Relaxed crystal structures

CsYHgSe3 (Cmcm), relaxed in r2SCAN:
{"group": "Cmcm", "cell": {"a": 4.272, "b": 16.129, "c": 11.118}, "sites": [["Cs", "4c", 0, 0.2568, 0.25], ["Y", "4a", 0, 0, 0], ["Hg", "4c", 0, 0.5483, 0.25], ["Se", "4c", 0, 0.9414, 0.25], ["Se", "8f", 0, 0.3804, 0.5408]]}

CsLuHgTe3 (Cmcm), relaxed in r2SCAN:
{"group": "Cmcm", "cell": {"a": 4.466, "b": 17.087, "c": 11.75}, "sites": [["Cs", "4c", 0, 0.249, 0.25], ["Lu", "4a", 0, 0, 0], ["Hg", "4c", 0, 0.5458, 0.25], ["Te", "4c", 0, 0.938, 0.25], ["Te", "8f", 0, 0.3791, 0.5401]]}

KLuHgTe3 (Cmcm), relaxed in r2SCAN:
{"group": "Cmcm", "cell": {"a": 4.417, "b": 15.817, "c": 11.712}, "sites": [["K", "4c", 0, 0.2425, 0.25], ["Lu", "4a", 0, 0, 0], ["Hg", "4c", 0, 0.5419, 0.25], ["Te", "4c", 0, 0.9254, 0.25], ["Te", "8f", 0, 0.3693, 0.5453]]}

KLuHgTe3 (R3m), relaxed in r2SCAN:
{"group": "R3m", "cell": {"a": 4.503, "c": 35.945}, "sites": [["K", "3a", 0, 0, 0.6009], ["Lu", "3a", 0, 0, 0.3797], ["Hg", "3a", 0, 0, 0.8356], ["Te", "3a", 0, 0, 0.0002], ["Te", "3a", 0, 0, 0.7572], ["Te", "3a", 0, 0, 0.2005]]}

KLuHgTe3 (R-3m), relaxed in r2SCAN:
{"group": "R-3m", "cell": {"a": 4.503, "c": 71.872}, "sites": [["K", "6c", 0, 0, 0.3894], ["Lu", "3a", 0, 0, 0], ["Lu", "3b", 0, 0, 0.5], ["Hg", "6c", 0, 0, 0.772], ["Te", "6c", 0, 0, 0.6896], ["Te", "6c", 0, 0, 0.8111], ["Te", "6c", 0, 0, 0.0894]]}
